Relaxed structures from a DFT study of interstitial N at the coincidence interface of Si-terminated CoSi2(111) with N-terminated wurtzite AlN(000-1)

They can include metastable forms and reference structures, such as a clean host or a free molecule. Learned potentials proposed many of the starting structures, and made any amorphous part.

A slab (Al52Co36N52Si72, net moment 8 μB), relaxed in r2SCAN with the first 53 atoms held:
212
Lattice="11.2757 0 0 -5.6379 9.765 0 0 0 33.66" pbc="T T F"
N 0.176 6.709 13.651
N 9.715 0.719 13.846
N 4.488 2.232 13.799
N 7.559 2.936 13.782
N -0.649 3.712 13.794
N 2.351 4.533 13.793
N 5.415 5.24 13.789
N -2.798 5.924 13.778
N 3.19 7.514 13.79
N 6.253 8.213 13.85
N -2.012 8.928 13.806
N 0.988 9.7 13.783
N 1.488 1.466 13.862
Al 6.229 1.706 14.346
Al 3.259 0.918 14.441
Al 9.303 2.517 14.44
Al 4.09 4 14.354
Al 7.144 4.7 14.353
Al -1.04 5.482 14.376
Al 1.856 6.281 14.371
Al 4.889 6.96 14.434
Al -0.272 8.388 14.364
Al 1.117 3.248 14.46
Al -3.301 7.631 14.463
Al 2.716 9.279 14.459
Al 0.179 0.21 14.569
Si 2.111 7.807 16.637
Si -1.71 7.852 16.642
Si 2.057 1.276 16.737
Si 9.616 1.294 16.721
Si 0.177 4.501 16.654
Si 5.817 7.832 16.716
Si 5.848 1.311 16.752
Si 3.943 4.515 16.758
Si 7.682 4.557 16.756
Co 0.189 6.721 16.759
Co 0.189 0.208 17.189
Co 3.943 0.233 17.203
Co 7.775 0.165 17.151
Co -1.701 3.445 17.211
Co 1.996 3.418 17.222
Co 3.966 6.725 17.178
Co -3.564 6.808 17.154
Co 5.824 3.458 17.36
Si -1.681 5.663 17.95
Si 2.048 5.628 17.963
Si 0.211 8.884 17.974
Si 7.712 2.344 18.084
Si 0.158 2.354 18.128
Si 3.924 2.384 18.12
Si 5.842 5.656 18.052
Si -3.567 8.929 18.094
Si 3.972 8.88 18.094
N 0.178 0.209 6.493
N 6.246 1.712 6.545
N 4.087 3.97 6.539
N -1.125 5.472 6.51
N 4.948 6.973 6.546
N -0.255 8.474 6.546
N 3.216 0.972 6.622
N 9.286 2.466 6.618
N 1.046 3.209 6.613
N 7.112 4.715 6.626
N 1.908 6.216 6.621
N -3.298 7.727 6.613
N 2.776 9.232 6.617
Al 9.786 0.695 6.946
Al 4.555 2.26 6.922
Al -0.702 3.783 6.936
Al 5.33 5.236 6.924
Al -2.802 5.954 6.939
Al 0.118 6.732 6.897
Al 6.195 8.251 6.909
Al 0.989 9.742 6.916
Al 1.431 1.41 6.951
Al 7.508 2.92 6.965
Al 2.404 4.444 6.954
Al 3.259 7.462 6.956
Al -1.94 8.965 6.951
N 9.713 0.711 8.894
N 1.489 1.47 8.897
N 4.503 2.198 8.907
N 7.568 2.976 8.909
N -0.677 3.683 8.883
N 2.335 4.469 8.895
N 5.396 5.214 8.905
N -2.874 5.977 8.886
N 0.194 6.714 8.885
N 3.211 7.483 8.894
N 6.259 8.226 8.892
N -2.015 8.978 8.893
N 1.065 9.727 8.891
Al -1.118 5.458 9.342
Al -0.252 8.475 9.348
Al 0.184 0.207 9.4
Al 3.21 0.961 9.437
Al 6.248 1.708 9.384
Al 9.295 2.455 9.432
Al 1.054 3.208 9.432
Al 4.086 3.962 9.384
Al 7.118 4.723 9.428
Al 1.915 6.225 9.403
Al 4.962 6.975 9.387
Al -3.307 7.722 9.426
Al 2.777 9.233 9.428
N 6.243 1.712 11.337
N 4.083 3.975 11.339
N -1.119 5.446 11.28
N 1.93 6.23 11.313
N 4.948 6.985 11.34
N -0.273 8.478 11.29
N 0.181 0.212 11.356
N 3.204 0.951 11.367
N 9.3 2.457 11.354
N 1.064 3.21 11.356
N 7.126 4.711 11.352
N -3.3 7.708 11.352
N 2.779 9.241 11.352
Al 0.175 6.718 11.764
Al 1.025 9.714 11.849
Al 9.727 0.71 11.907
Al 1.477 1.457 11.916
Al 4.504 2.218 11.861
Al 7.558 2.95 11.86
Al -0.672 3.716 11.863
Al 2.351 4.488 11.864
Al 5.39 5.232 11.856
Al -2.832 5.955 11.855
Al 3.212 7.489 11.861
Al 6.248 8.225 11.901
Al -1.997 8.955 11.868
Si 7.717 0.202 19.549
Si -3.57 6.734 19.539
Si 0.19 6.722 19.49
Si 3.954 6.72 19.546
Si 0.188 0.207 19.578
Si 3.945 0.217 19.566
Si -1.698 3.458 19.564
Si 2.054 3.458 19.577
Si 5.826 3.465 19.633
Co -1.668 5.651 20.227
Co 2.048 5.651 20.236
Co 0.193 8.866 20.238
Co 7.715 2.363 20.342
Co 5.833 5.652 20.324
Co -3.567 8.893 20.34
Co 3.947 8.885 20.337
Co 0.18 2.375 20.362
Co 3.935 2.376 20.364
Si 2.064 1.292 21.113
Si 5.828 1.271 21.08
Si 9.584 1.286 21.109
Si 0.187 4.559 21.082
Si 3.934 4.569 21.071
Si 7.727 4.56 21.065
Si -1.682 7.802 21.082
Si 2.066 7.8 21.084
Si 5.83 7.806 21.099
Si 7.716 2.376 22.643
Si -1.677 5.64 22.571
Si 2.069 5.639 22.577
Si 5.835 5.638 22.631
Si -3.557 8.889 22.646
Si 0.198 8.881 22.578
Si 3.954 8.886 22.645
Si 0.195 2.381 22.661
Si 3.953 2.378 22.658
Co 2.074 1.294 23.409
Co 5.835 1.279 23.376
Co 9.592 1.29 23.405
Co 0.196 4.562 23.372
Co 3.945 4.56 23.369
Co 7.726 4.556 23.363
Co -1.673 7.799 23.372
Co 2.068 7.799 23.374
Co 5.837 7.805 23.396
Si 5.836 3.466 24.138
Si 0.196 0.206 24.169
Si 3.959 0.199 24.159
Si 7.709 0.198 24.16
Si -1.679 3.472 24.153
Si 2.071 3.475 24.158
Si -3.551 6.719 24.153
Si 0.197 6.721 24.163
Si 3.948 6.722 24.154
Si 2.078 1.293 25.706
Si 5.837 1.288 25.679
Si 9.595 1.292 25.703
Si 0.198 4.554 25.677
Si 3.953 4.552 25.674
Si 7.719 4.552 25.669
Si -1.676 7.802 25.676
Si 2.074 7.802 25.678
Si 5.837 7.804 25.697
Co 3.96 0.207 26.448
Co 7.715 0.208 26.448
Co -1.681 3.466 26.441
Co 2.079 3.467 26.446
Co 5.837 3.465 26.426
Co -3.557 6.717 26.442
Co 3.957 6.718 26.442
Co 0.2 0.208 26.455
Co 0.2 6.719 26.455
Si 0.198 2.386 27.1
Si 3.963 2.382 27.089
Si 7.712 2.383 27.088
Si -1.68 5.633 27.103
Si 2.079 5.635 27.106
Si 5.838 5.629 27.087
Si -3.554 8.883 27.102
Si 0.2 8.886 27.109
Si 3.953 8.884 27.103

A slab (Al52Co36N53Si72, net moment 8 μB), relaxed in r2SCAN with the first 53 atoms held:
213
Lattice="11.2757 0 0 -5.6379 9.765 0 0 0 33.66" pbc="T T F"
N 0.176 6.709 13.651
N 9.715 0.719 13.846
N 4.488 2.232 13.799
N 7.559 2.936 13.782
N -0.649 3.712 13.794
N 2.351 4.533 13.793
N 5.415 5.24 13.789
N -2.798 5.924 13.778
N 3.19 7.514 13.79
N 6.253 8.213 13.85
N -2.012 8.928 13.806
N 0.988 9.7 13.783
N 1.488 1.466 13.862
Al 6.229 1.706 14.346
Al 3.259 0.918 14.441
Al 9.303 2.517 14.44
Al 4.09 4 14.354
Al 7.144 4.7 14.353
Al -1.04 5.482 14.376
Al 1.856 6.281 14.371
Al 4.889 6.96 14.434
Al -0.272 8.388 14.364
Al 1.117 3.248 14.46
Al -3.301 7.631 14.463
Al 2.716 9.279 14.459
Al 0.179 0.21 14.569
Si 2.111 7.807 16.637
Si -1.71 7.852 16.642
Si 2.057 1.276 16.737
Si 9.616 1.294 16.721
Si 0.177 4.501 16.654
Si 5.817 7.832 16.716
Si 5.848 1.311 16.752
Si 3.943 4.515 16.758
Si 7.682 4.557 16.756
Co 0.189 6.721 16.759
Co 0.189 0.208 17.189
Co 3.943 0.233 17.203
Co 7.775 0.165 17.151
Co -1.701 3.445 17.211
Co 1.996 3.418 17.222
Co 3.966 6.725 17.178
Co -3.564 6.808 17.154
Co 5.824 3.458 17.36
Si -1.681 5.663 17.95
Si 2.048 5.628 17.963
Si 0.211 8.884 17.974
Si 7.712 2.344 18.084
Si 0.158 2.354 18.128
Si 3.924 2.384 18.12
Si 5.842 5.656 18.052
Si -3.567 8.929 18.094
Si 3.972 8.88 18.094
N 3.216 0.968 6.535
N 9.28 2.467 6.5
N -1.122 5.465 6.547
N 4.951 6.968 6.5
N -0.26 8.471 6.539
N 0.176 0.207 6.617
N 6.244 1.714 6.627
N 1.04 3.209 6.616
N 4.081 3.969 6.551
N 7.112 4.72 6.625
N 1.91 6.225 6.621
N -3.29 7.731 6.614
N 2.782 9.23 6.613
Al 9.705 0.783 6.947
Al 4.461 2.233 6.928
Al -0.749 3.721 6.897
Al 5.327 5.244 6.912
Al 0.121 6.737 6.909
Al 3.281 7.459 6.939
Al 6.201 8.173 6.949
Al -1.95 9.019 6.908
Al 1.533 1.44 6.964
Al 7.609 2.947 6.953
Al 2.391 4.451 6.958
Al -2.806 5.96 6.95
Al 1.001 9.681 6.95
N 9.731 0.691 8.893
N 1.466 1.464 8.904
N 4.524 2.202 8.908
N 7.544 2.968 8.904
N -0.668 3.696 8.881
N 2.34 4.465 8.897
N 5.394 5.22 8.901
N -2.875 5.973 8.891
N 0.197 6.717 8.888
N 3.206 7.483 8.887
N 6.259 8.24 8.896
N -2.011 8.961 8.887
N 1.062 9.745 8.892
Al -1.113 5.454 9.342
Al -0.262 8.475 9.348
Al 0.181 0.21 9.448
Al 3.212 0.951 9.394
Al 6.247 1.719 9.432
Al 9.299 2.458 9.381
Al 1.045 3.213 9.432
Al 4.093 3.964 9.385
Al 7.111 4.718 9.426
Al 1.918 6.223 9.403
Al 4.954 6.976 9.384
Al -3.296 7.723 9.428
Al 2.784 9.23 9.428
N 3.204 0.952 11.348
N 9.299 2.456 11.332
N 4.084 3.975 11.339
N -1.12 5.448 11.282
N 1.931 6.23 11.313
N 4.948 6.987 11.337
N -0.27 8.48 11.29
N 2.777 9.241 11.349
N 0.181 0.21 11.377
N 6.243 1.711 11.358
N 1.065 3.21 11.358
N 7.126 4.71 11.351
N -3.302 7.707 11.354
Al 0.175 6.718 11.764
Al 9.722 0.715 11.907
Al 1.483 1.459 11.916
Al 4.498 2.216 11.862
Al 7.564 2.951 11.859
Al -0.674 3.714 11.855
Al 2.351 4.488 11.864
Al 5.39 5.232 11.856
Al -2.832 5.955 11.854
Al 3.211 7.489 11.862
Al 6.249 8.222 11.91
Al -1.998 8.959 11.862
Al 1.026 9.71 11.857
Si -3.566 6.734 19.539
Si 0.188 6.723 19.496
Si 3.954 6.721 19.548
Si 0.189 0.205 19.582
Si 3.945 0.214 19.567
Si 7.714 0.2 19.554
Si -1.697 3.467 19.563
Si 2.052 3.463 19.576
Si 5.83 3.47 19.632
Co -1.668 5.656 20.23
Co 2.048 5.653 20.238
Co 0.188 8.865 20.248
Co 7.716 2.368 20.342
Co 5.836 5.654 20.328
Co -3.562 8.889 20.344
Co 3.946 8.883 20.342
Co 0.179 2.379 20.358
Co 3.936 2.377 20.353
Si 2.065 1.294 21.098
Si 5.827 1.273 21.075
Si 9.584 1.287 21.106
Si 0.187 4.562 21.103
Si 3.935 4.569 21.067
Si 7.73 4.563 21.085
Si -1.684 7.801 21.122
Si 2.064 7.8 21.104
Si 5.831 7.807 21.111
Si 3.957 2.39 22.639
Si 7.723 2.389 22.641
Si -1.678 5.646 22.564
Si 2.064 5.638 22.575
Si 5.846 5.642 22.635
Si -3.553 8.886 22.649
Si 0.184 8.88 22.59
Si 0.189 2.396 22.652
Si 3.944 8.875 22.653
Co 2.074 1.306 23.382
Co 5.839 1.296 23.364
Co 9.592 1.293 23.399
Co 0.187 4.577 23.399
Co 3.953 4.565 23.36
Co 7.741 4.567 23.392
Co -1.681 7.788 23.444
Co 2.045 7.789 23.401
Co 5.845 7.802 23.414
Si 3.958 0.243 24.133
Si 2.082 3.481 24.141
Si 5.844 3.479 24.145
Si 0.204 0.213 24.154
Si 7.703 0.2 24.15
Si -1.674 3.466 24.182
Si -3.562 6.718 24.2
Si 0.19 6.724 24.222
Si 3.943 6.723 24.157
Si 2.083 1.319 25.668
Si 5.833 1.316 25.661
Si 9.596 1.264 25.68
Si 0.222 4.517 25.657
Si 7.738 4.516 25.684
Si 3.956 4.556 25.656
Si 2.025 7.772 25.711
Si 5.853 7.788 25.712
Si -1.66 7.92 25.698
Co 0.188 0.2 26.439
Co 3.958 0.243 26.439
Co 7.725 0.195 26.433
Co 2.088 3.48 26.433
Co 5.852 3.487 26.445
Co 3.939 6.723 26.44
Co -1.69 3.382 26.491
Co -3.55 6.719 26.522
Co 0.146 6.714 26.591
N -1.764 6.71 27.037
Si 0.253 2.34 27.085
Si 7.676 2.321 27.078
Si 3.967 2.405 27.103
Si 2.083 5.634 27.113
Si 5.8 5.656 27.056
Si 3.95 8.877 27.091
Si -3.58 9.011 27.096
Si 0.222 8.993 27.11
Si -1.266 5.176 27.552
